Relaxed structures: Fm-3m NaCl(100) on P42/nmc Zn3P2(100)

6 cells of NaCl(100) on 1 of Zn3P2(100), with [011] along [010]; the film is strained by +1.8% and −4.0% in the plane and +0.6% along its normal. The learned potential PET-MAD placed the film on the substrate, for up to three pairs of terminations. DFT then relaxed up to 6 Å on each side of the interface, with the rest of the substrate held and the rest of the film rigid, and the same atoms of each slab alone.

The interface (42 Cl, 42 Na, 48 P and 72 Zn atoms), relaxed in r2SCAN+rVV10:
204
Lattice="7.9961 0 0 0 11.3062 0 0 0 56" pbc="T T F"
P 3.99 2.56 7.081
P 0.003 3.18 7.128
P 4 8.448 7.197
P 0 8.482 7.179
Zn 1.988 7.54 7.607
Zn 6.008 7.536 7.607
Zn 1.491 1.637 7.915
Zn 6.547 1.628 7.937
Zn 2.529 4.128 7.878
Zn 5.471 4.112 7.882
Zn 3.995 10.134 8.722
Zn 0.003 10.111 8.787
Zn 4.008 1.658 9.298
Zn 0.01 4.201 9.328
P 5.988 5.747 9.368
P 2.014 5.752 9.373
Zn 0.001 7.161 9.386
Zn 4.002 7.196 9.435
P 2.012 11.27 9.374
P 5.982 11.266 9.377
P 3.996 2.827 11.304
P 7.995 2.925 11.297
Zn 5.705 4.453 11.35
P 0.005 8.497 11.333
Zn 1.729 1.329 11.354
Zn 6.274 1.325 11.355
Zn 2.301 4.459 11.352
P 4.004 8.492 11.38
Zn 2.005 9.634 11.389
Zn 6.003 9.634 11.392
Zn 3.998 6.86 13.067
Zn 0 6.96 13.068
P 2.03 0 13.298
P 5.967 0 13.298
Zn 3.998 1.656 13.302
Zn 0 3.997 13.354
P 1.969 5.653 13.359
P 6.028 5.653 13.359
Zn 3.998 9.999 13.588
Zn 0 10.1 13.59
Zn 1.738 1.206 15.327
Zn 6.259 1.206 15.327
P 0 2.788 15.327
P 3.998 2.774 15.327
Zn 2.259 4.346 15.327
Zn 5.737 4.346 15.327
Zn 1.973 7.309 15.327
Zn 6.023 7.309 15.327
P 3.998 8.427 15.327
P 0 8.518 15.327
Zn 3.998 9.999 17.066
Zn 0 10.1 17.065
Zn 0 3.997 17.3
P 1.969 5.653 17.296
P 6.028 5.653 17.296
P 2.03 0 17.357
P 5.967 0 17.357
Zn 3.998 1.656 17.352
Zn 3.998 6.86 17.588
Zn 0 6.96 17.586
Zn 1.739 1.307 19.325
Zn 6.257 1.307 19.325
P 0 2.879 19.325
P 3.998 2.865 19.325
Zn 2.261 4.447 19.325
Zn 5.736 4.447 19.325
P 3.998 8.441 19.325
P 0 8.532 19.325
Zn 2.025 9.65 19.325
Zn 5.971 9.65 19.325
Zn 3.998 6.86 21.063
Zn 0 6.96 21.064
P 2.03 0 21.294
P 5.967 0 21.294
Zn 3.998 1.656 21.298
Zn 0 3.997 21.35
P 1.969 5.653 21.355
P 6.028 5.653 21.355
Zn 3.998 9.999 21.584
Zn 0 10.1 21.586
Zn 1.738 1.206 23.323
Zn 6.259 1.206 23.323
P 0 2.788 23.323
P 3.998 2.774 23.323
Zn 2.259 4.346 23.323
Zn 5.737 4.346 23.323
Zn 1.973 7.309 23.323
Zn 6.023 7.309 23.323
P 3.998 8.427 23.323
P 0 8.518 23.323
Zn 3.998 10.032 24.995
Zn 0 10.076 25.1
Zn 0 3.979 25.336
P 1.95 5.673 25.274
P 6.046 5.673 25.274
P 2.049 11.294 25.311
P 5.946 11.294 25.311
Zn 3.998 1.694 25.381
Zn 3.998 6.851 25.595
Zn 0 7.036 25.57
Zn 1.834 1.367 27.206
Zn 6.162 1.367 27.206
Zn 2.259 4.574 27.349
Zn 5.736 4.574 27.349
P 0 8.666 27.28
P 0 2.786 27.35
P 3.998 2.948 27.4
Zn 2.053 9.699 27.364
Zn 5.943 9.699 27.364
P 3.998 8.369 27.479
Zn 0 6.918 28.728
Zn 3.998 6.457 28.931
P 2.152 0.103 29.232
P 5.844 0.104 29.231
Zn -0.001 4.189 29.167
Zn 3.998 1.694 29.361
P 1.851 5.672 29.4
P 6.144 5.672 29.4
Zn 3.998 9.958 29.355
Zn 0 11.042 29.78
Cl 3.998 2.461 31.758
Cl 0 2.409 32.022
Na 1.979 4.401 32.05
Cl 3.998 9.805 32.044
Na 2.043 0.551 32.139
Na 5.954 0.551 32.139
Na 6.017 4.401 32.05
Na 1.984 7.915 32.092
Na 6.013 7.915 32.09
Cl 0 9.912 32.063
Cl 3.998 6.186 32.413
Cl 0 6.21 32.469
Cl 2.022 0.566 34.894
Cl 5.974 0.566 34.893
Na 0 2.471 34.868
Na 3.998 9.947 34.945
Na 0 9.978 34.949
Na 3.998 2.475 34.968
Cl 2.011 4.294 34.98
Cl 5.986 4.294 34.98
Na 3.998 6.224 35.032
Cl 1.993 8.135 35
Cl 6.004 8.135 34.999
Na 0 6.211 35.062
Na 1.999 0.567 37.764
Na 5.997 0.567 37.764
Cl 0 2.451 37.764
Cl 3.998 2.451 37.764
Na 1.999 4.336 37.764
Na 5.997 4.336 37.764
Cl 0 6.22 37.764
Cl 3.998 6.22 37.764
Na 1.999 8.104 37.764
Na 5.997 8.104 37.764
Cl 0 9.989 37.764
Cl 3.998 9.989 37.764
Cl 1.999 0.567 40.556
Cl 5.997 0.567 40.556
Na 0 2.451 40.556
Na 3.998 2.451 40.556
Cl 1.999 4.336 40.556
Cl 5.997 4.336 40.556
Na 0 6.22 40.556
Na 3.998 6.22 40.556
Cl 1.999 8.104 40.556
Cl 5.997 8.104 40.556
Na 0 9.989 40.556
Na 3.998 9.989 40.556
Na 1.999 0.567 43.349
Na 5.997 0.567 43.349
Cl 0 2.451 43.349
Cl 3.998 2.451 43.349
Na 1.999 4.336 43.349
Na 5.997 4.336 43.349
Cl 0 6.22 43.349
Cl 3.998 6.22 43.349
Na 1.999 8.104 43.349
Na 5.997 8.104 43.349
Cl 0 9.989 43.349
Cl 3.998 9.989 43.349
Cl 2.002 0.568 46.127
Cl 6 0.568 46.127
Cl 2.002 4.337 46.127
Cl 6 4.337 46.127
Cl 2.002 8.105 46.127
Cl 6 8.105 46.127
Na 0.009 2.457 46.157
Na 4.008 2.457 46.157
Na 0.009 6.226 46.157
Na 4.008 6.226 46.157
Na 0.009 9.995 46.157
Na 4.008 9.995 46.157
Na 2.001 0.567 48.875
Na 5.999 0.567 48.875
Na 2.001 4.336 48.875
Na 5.999 4.336 48.875
Na 2.001 8.104 48.875
Na 5.999 8.104 48.875
Cl 0.002 2.45 48.985
Cl 4 2.45 48.985
Cl 0.002 6.219 48.985
Cl 4 6.219 48.985
Cl 0.002 9.988 48.985
Cl 4 9.988 48.985

The strained slab of Fm-3m NaCl(100) alone (42 Cl and 42 Na atoms), relaxed in r2SCAN+rVV10:
84
Lattice="7.9961 0 0 0 11.3062 0 0 0 30.24" pbc="T T F"
Cl 0.005 2.512 6.7
Cl 4.002 2.513 6.695
Cl 0.005 6.282 6.697
Cl 4.003 6.282 6.697
Cl 0.004 10.048 6.696
Cl 4.002 10.05 6.699
Na 2.002 0.627 6.81
Na 6.001 0.628 6.806
Na 2.003 4.396 6.806
Na 6.002 4.397 6.807
Na 2.006 8.167 6.808
Na 5.999 8.166 6.812
Cl 2.002 0.627 9.549
Cl 6 0.628 9.545
Na 0.002 2.513 9.513
Na 4.001 2.512 9.505
Cl 2.002 4.396 9.547
Cl 6 4.399 9.547
Na 0.004 6.283 9.51
Na 4.001 6.282 9.513
Cl 2.003 8.165 9.549
Cl 6.001 8.167 9.549
Na 0.003 10.049 9.512
Na 4.002 10.052 9.515
Na 2.003 0.629 12.324
Na 6.001 0.629 12.324
Cl 0.004 2.514 12.324
Cl 4.002 2.514 12.324
Na 2.003 4.398 12.324
Na 6.001 4.398 12.324
Cl 0.004 6.283 12.324
Cl 4.002 6.283 12.324
Na 2.003 8.167 12.324
Na 6.001 8.167 12.324
Cl 0.004 10.051 12.324
Cl 4.002 10.051 12.324
Cl 2.003 0.629 15.117
Cl 6.001 0.629 15.117
Na 0.004 2.514 15.117
Na 4.002 2.514 15.117
Cl 2.003 4.398 15.117
Cl 6.001 4.398 15.117
Na 0.004 6.283 15.117
Na 4.002 6.283 15.117
Cl 2.003 8.167 15.117
Cl 6.001 8.167 15.117
Na 0.004 10.051 15.117
Na 4.002 10.051 15.117
Na 2.003 0.629 17.909
Na 6.001 0.629 17.909
Cl 0.004 2.514 17.909
Cl 4.002 2.514 17.909
Na 2.003 4.398 17.909
Na 6.001 4.398 17.909
Cl 0.004 6.283 17.909
Cl 4.002 6.283 17.909
Na 2.003 8.167 17.909
Na 6.001 8.167 17.909
Cl 0.004 10.051 17.909
Cl 4.002 10.051 17.909
Cl 2.005 0.63 20.687
Cl 6.003 0.63 20.687
Na 0.013 2.52 20.718
Na 4.011 2.52 20.718
Cl 2.005 4.399 20.687
Cl 6.003 4.399 20.687
Na 0.013 6.289 20.718
Na 4.011 6.289 20.718
Cl 2.005 8.168 20.687
Cl 6.003 8.168 20.687
Na 0.013 10.057 20.718
Na 4.011 10.057 20.718
Na 2.005 0.63 23.435
Na 6.003 0.63 23.435
Na 2.005 4.398 23.435
Na 6.003 4.398 23.435
Na 2.005 8.167 23.435
Na 6.003 8.167 23.435
Cl 0.006 2.513 23.545
Cl 4.004 2.513 23.545
Cl 0.006 6.281 23.545
Cl 4.004 6.281 23.545
Cl 0.006 10.05 23.545
Cl 4.004 10.05 23.545

The interface (42 Cl, 42 Na, 48 P and 72 Zn atoms), relaxed in r2SCAN+rVV10:
204
Lattice="7.9961 0 0 0 11.3062 0 0 0 56" pbc="T T F"
P 1.839 5.68 7.185
P 6.174 5.688 7.19
Zn 0.004 4.202 7.345
P 2.176 11.277 7.285
P 5.828 11.275 7.286
Zn 4.002 1.472 7.57
Zn 4.003 6.363 7.584
Zn 4 9.873 7.561
Zn 0.003 10.644 7.612
Zn 0.013 6.938 7.853
P 0.004 2.759 9.17
Zn 2.233 4.597 9.218
Zn 5.778 4.595 9.218
P 4.011 8.226 9.241
Zn 1.818 1.324 9.325
Zn 6.189 1.324 9.325
P 4.003 2.999 9.279
P 0.014 8.713 9.31
Zn 2.134 9.66 9.434
Zn 5.886 9.661 9.423
Zn 4.002 6.705 11.067
Zn 0.003 7.058 11.09
Zn 4.005 1.707 11.235
Zn 0.009 3.899 11.224
P 2.069 0.017 11.284
P 5.94 0.014 11.283
P 1.908 5.642 11.344
P 6.093 5.642 11.344
Zn 0.008 10.118 11.538
Zn 4.006 10.014 11.608
Zn 1.738 1.206 13.288
Zn 6.259 1.206 13.288
P 0 2.788 13.288
P 3.998 2.774 13.288
Zn 2.259 4.346 13.288
Zn 5.737 4.346 13.288
Zn 1.973 7.309 13.288
Zn 6.023 7.309 13.288
P 3.998 8.427 13.288
P 0 8.518 13.288
Zn 3.998 9.999 15.027
Zn 0 10.1 15.026
P 2.03 0 15.318
P 5.967 0 15.318
Zn 3.998 1.656 15.313
Zn 0 3.997 15.261
P 1.969 5.653 15.257
P 6.028 5.653 15.257
Zn 3.998 6.86 15.549
Zn 0 6.96 15.547
Zn 1.739 1.307 17.286
Zn 6.257 1.307 17.286
P 0 2.879 17.286
P 3.998 2.865 17.286
Zn 2.261 4.447 17.286
Zn 5.736 4.447 17.286
P 3.998 8.441 17.286
P 0 8.532 17.286
Zn 2.025 9.65 17.286
Zn 5.971 9.65 17.286
Zn 3.998 6.86 19.024
Zn 0 6.96 19.025
P 2.03 0 19.255
P 5.967 0 19.255
Zn 3.998 1.656 19.259
Zn 0 3.997 19.311
P 1.969 5.653 19.316
P 6.028 5.653 19.316
Zn 3.998 9.999 19.545
Zn 0 10.1 19.547
Zn 1.738 1.206 21.284
Zn 6.259 1.206 21.284
P 0 2.788 21.284
P 3.998 2.774 21.284
Zn 2.259 4.346 21.284
Zn 5.737 4.346 21.284
Zn 1.973 7.309 21.284
Zn 6.023 7.309 21.284
P 3.998 8.427 21.284
P 0 8.518 21.284
Zn 3.998 9.999 23.024
Zn 0 10.1 23.022
P 2.03 0 23.314
P 5.967 0 23.314
Zn 3.998 1.656 23.309
Zn 0 3.997 23.258
P 1.969 5.653 23.253
P 6.028 5.653 23.253
Zn 3.998 6.86 23.545
Zn 0 6.96 23.543
P 3.995 2.887 25.243
Zn 1.746 1.296 25.297
Zn 6.244 1.296 25.298
P 7.993 2.86 25.25
Zn 2.254 4.457 25.28
Zn 5.735 4.458 25.279
P 3.996 8.462 25.264
P 7.993 8.502 25.291
Zn 2.007 9.63 25.265
Zn 5.984 9.63 25.264
Zn 3.993 7.031 27.126
Zn 7.991 7.042 27.14
Zn 3.992 1.699 27.191
Zn 7.99 4.082 27.194
P 2.018 0.02 27.314
P 5.967 0.021 27.314
P 1.997 5.658 27.338
P 5.988 5.657 27.337
Zn 3.993 10.09 27.727
Zn 7.99 10.176 27.745
Zn 1.97 7.562 28.886
Zn 6.014 7.562 28.886
Zn 1.802 1.47 29.162
Zn 6.181 1.469 29.163
Zn 2.191 4.221 29.168
Zn 5.791 4.22 29.167
P 3.991 2.688 29.294
P 7.989 2.989 29.262
P 3.992 8.441 29.342
P 7.99 8.527 29.367
Cl 1.927 0.87 31.772
Cl 6.053 0.87 31.772
Cl 2.05 4.846 31.772
Cl 5.93 4.846 31.772
Na 3.99 10.244 31.806
Na 7.988 10.213 31.906
Na 7.988 2.91 32.039
Na 3.99 6.798 31.994
Na 7.988 6.775 31.954
Na 3.99 2.79 32.059
Cl 1.997 8.514 32.386
Cl 5.983 8.514 32.386
Na 1.981 0.926 34.795
Na 5.996 0.926 34.796
Cl 3.989 2.846 34.775
Cl 7.987 2.86 34.767
Na 1.997 4.769 34.812
Na 5.98 4.769 34.811
Cl 3.989 6.583 34.9
Cl 7.987 6.575 34.878
Cl 3.989 10.439 34.88
Cl 7.987 10.425 34.896
Na 1.993 8.516 34.961
Na 5.984 8.516 34.961
Cl 1.99 0.969 37.655
Cl 5.988 0.969 37.655
Na 3.989 2.853 37.655
Na 7.987 2.853 37.655
Cl 1.99 4.737 37.655
Cl 5.988 4.737 37.655
Na 3.989 6.622 37.655
Na 7.987 6.622 37.655
Cl 1.99 8.506 37.655
Cl 5.988 8.506 37.655
Na 3.989 10.39 37.655
Na 7.987 10.39 37.655
Na 1.99 0.969 40.447
Na 5.988 0.969 40.447
Cl 3.989 2.853 40.447
Cl 7.987 2.853 40.447
Na 1.99 4.737 40.447
Na 5.988 4.737 40.447
Cl 3.989 6.622 40.447
Cl 7.987 6.622 40.447
Na 1.99 8.506 40.447
Na 5.988 8.506 40.447
Cl 3.989 10.39 40.447
Cl 7.987 10.39 40.447
Cl 1.99 0.969 43.239
Cl 5.988 0.969 43.239
Na 3.989 2.853 43.239
Na 7.987 2.853 43.239
Cl 1.99 4.737 43.239
Cl 5.988 4.737 43.239
Na 3.989 6.622 43.239
Na 7.987 6.622 43.239
Cl 1.99 8.506 43.239
Cl 5.988 8.506 43.239
Na 3.989 10.39 43.239
Na 7.987 10.39 43.239
Na 1.999 0.974 46.048
Na 5.997 0.974 46.048
Cl 3.991 2.854 46.017
Cl 7.989 2.854 46.017
Na 1.999 4.743 46.048
Na 5.997 4.743 46.048
Cl 3.991 6.623 46.017
Cl 7.989 6.623 46.017
Na 1.999 8.512 46.048
Na 5.997 8.512 46.048
Cl 3.991 10.391 46.017
Cl 7.989 10.391 46.017
Na 3.991 2.853 48.765
Na 7.989 2.853 48.765
Na 3.991 6.622 48.765
Na 7.989 6.622 48.765
Na 3.991 10.39 48.765
Na 7.989 10.39 48.765
Cl 1.992 0.967 48.875
Cl 5.99 0.967 48.875
Cl 1.992 4.736 48.875
Cl 5.99 4.736 48.875
Cl 1.992 8.505 48.875
Cl 5.99 8.505 48.875

The interface (42 Cl, 42 Na, 48 P and 72 Zn atoms), relaxed in r2SCAN+rVV10:
204
Lattice="7.9961 0 0 0 11.3062 0 0 0 57.6" pbc="T T F"
P 1.868 5.682 7.089
P 6.143 5.693 7.092
Zn 0.001 4.267 7.219
Zn 4.002 6.515 7.4
Zn 0.012 6.919 7.767
P 0 2.755 8.97
P 4.002 2.763 8.965
P 4.002 8.327 8.98
Zn 2.422 4.658 9.094
Zn 5.589 4.655 9.09
P 0.006 8.652 9.242
Zn 6.054 1.685 9.447
Zn 1.945 1.69 9.453
Zn 2.117 9.416 9.565
Zn 5.89 9.411 9.56
Zn 4.002 6.843 10.815
Zn 0.002 6.969 10.907
P 2.046 0.014 11.091
P 5.97 0.012 11.087
Zn 4.006 1.81 11.126
Zn 0.009 3.934 11.063
P 1.957 5.619 11.223
P 6.043 5.62 11.222
Zn 0.01 10.103 11.431
Zn 4.009 10.144 11.617
Zn 1.738 1.206 13.164
Zn 6.259 1.206 13.164
P 0 2.788 13.164
P 3.998 2.774 13.164
Zn 2.259 4.346 13.164
Zn 5.737 4.346 13.164
Zn 1.973 7.309 13.164
Zn 6.023 7.309 13.164
P 3.998 8.427 13.164
P 0 8.518 13.164
Zn 3.998 9.999 14.903
Zn 0 10.1 14.901
Zn 0 3.997 15.137
P 1.969 5.653 15.133
P 6.028 5.653 15.133
P 2.03 0 15.194
P 5.967 0 15.194
Zn 3.998 1.656 15.189
Zn 3.998 6.86 15.425
Zn 0 6.96 15.423
Zn 1.739 1.307 17.162
Zn 6.257 1.307 17.162
P 0 2.879 17.162
P 3.998 2.865 17.162
Zn 2.261 4.447 17.162
Zn 5.736 4.447 17.162
P 3.998 8.441 17.162
P 0 8.532 17.162
Zn 2.025 9.65 17.162
Zn 5.971 9.65 17.162
Zn 3.998 6.86 18.9
Zn 0 6.96 18.901
P 2.03 0 19.131
P 5.967 0 19.131
Zn 3.998 1.656 19.135
Zn 0 3.997 19.187
P 1.969 5.653 19.192
P 6.028 5.653 19.192
Zn 3.998 9.999 19.421
Zn 0 10.1 19.422
Zn 1.738 1.206 21.16
Zn 6.259 1.206 21.16
P 0 2.788 21.16
P 3.998 2.774 21.16
Zn 2.259 4.346 21.16
Zn 5.737 4.346 21.16
Zn 1.973 7.309 21.16
Zn 6.023 7.309 21.16
P 3.998 8.427 21.16
P 0 8.518 21.16
Zn 3.998 9.999 22.899
Zn 0 10.1 22.898
Zn 0 3.997 23.133
P 1.969 5.653 23.129
P 6.028 5.653 23.129
P 2.03 0 23.19
P 5.967 0 23.19
Zn 3.998 1.656 23.185
Zn 3.998 6.86 23.421
Zn 0 6.96 23.419
Zn 1.739 1.307 25.158
Zn 6.257 1.307 25.158
P 0 2.879 25.158
P 3.998 2.865 25.158
Zn 2.261 4.447 25.158
Zn 5.736 4.447 25.158
P 3.998 8.441 25.158
P 0 8.532 25.158
Zn 2.025 9.65 25.158
Zn 5.971 9.65 25.158
Zn 7.992 6.846 26.74
Zn 3.994 6.903 26.916
P 2.028 0.019 27.104
P 5.964 0.02 27.104
Zn 7.991 3.91 27.186
P 1.977 5.657 27.196
P 6.011 5.657 27.197
Zn 3.993 1.726 27.282
Zn 3.996 10.018 27.502
Zn 7.993 10.106 27.618
Zn 2.103 4.011 28.846
Zn 5.883 4.011 28.847
Zn 1.889 7.505 28.818
Zn 6.099 7.505 28.818
P 3.994 8.279 29.124
Zn 1.489 1.093 29.167
Zn 6.49 1.096 29.169
P 3.992 2.886 29.41
P 7.991 3.007 29.362
P 7.991 8.567 29.413
Zn 3.988 10.087 30.529
Zn 7.985 10.286 31.141
P 2.094 11.299 31.058
P 5.881 11.302 31.058
Zn 3.986 1.443 31.296
Cl 3.976 5.801 33.61
Cl 7.974 5.869 33.632
Cl 3.978 2.172 33.678
Na 1.907 3.979 33.717
Na 6.046 3.979 33.719
Na 2.023 7.693 33.715
Na 5.931 7.694 33.714
Cl 7.977 9.512 33.669
Cl 7.975 2.087 33.831
Cl 3.978 9.58 33.799
Na 1.946 0.194 33.85
Na 6.01 0.192 33.851
Cl 1.989 3.947 36.519
Cl 5.962 3.947 36.52
Na 3.975 5.826 36.477
Na 7.974 5.819 36.486
Cl 1.97 7.698 36.516
Cl 5.982 7.698 36.516
Na 3.975 9.571 36.547
Na 7.974 9.576 36.542
Cl 1.98 0.168 36.562
Cl 5.971 0.168 36.562
Na 3.975 2.066 36.566
Na 7.974 2.072 36.554
Na 1.976 0.168 39.329
Na 5.974 0.168 39.329
Cl 3.975 2.052 39.329
Cl 7.974 2.052 39.329
Na 1.976 3.937 39.329
Na 5.974 3.937 39.329
Cl 3.975 5.821 39.329
Cl 7.974 5.821 39.329
Na 1.976 7.705 39.329
Na 5.974 7.705 39.329
Cl 3.975 9.59 39.329
Cl 7.974 9.59 39.329
Cl 1.976 0.168 42.121
Cl 5.974 0.168 42.121
Na 3.975 2.052 42.121
Na 7.974 2.052 42.121
Cl 1.976 3.937 42.121
Cl 5.974 3.937 42.121
Na 3.975 5.821 42.121
Na 7.974 5.821 42.121
Cl 1.976 7.705 42.121
Cl 5.974 7.705 42.121
Na 3.975 9.59 42.121
Na 7.974 9.59 42.121
Na 1.976 0.168 44.913
Na 5.974 0.168 44.913
Cl 3.975 2.052 44.913
Cl 7.974 2.052 44.913
Na 1.976 3.937 44.913
Na 5.974 3.937 44.913
Cl 3.975 5.821 44.913
Cl 7.974 5.821 44.913
Na 1.976 7.705 44.913
Na 5.974 7.705 44.913
Cl 3.975 9.59 44.913
Cl 7.974 9.59 44.913
Cl 1.979 0.169 47.692
Cl 5.977 0.169 47.692
Na 3.985 2.058 47.722
Na 7.983 2.058 47.722
Cl 1.979 3.938 47.692
Cl 5.977 3.938 47.692
Na 3.985 5.827 47.722
Na 7.983 5.827 47.722
Cl 1.979 7.707 47.692
Cl 5.977 7.707 47.692
Na 3.985 9.596 47.722
Na 7.983 9.596 47.722
Na 1.979 0.168 50.44
Na 5.976 0.168 50.44
Na 1.979 3.937 50.44
Na 5.976 3.937 50.44
Na 1.979 7.706 50.44
Na 5.976 7.706 50.44
Cl 3.977 2.051 50.549
Cl 7.975 2.051 50.549
Cl 3.977 5.82 50.549
Cl 7.975 5.82 50.549
Cl 3.977 9.589 50.549
Cl 7.975 9.589 50.549
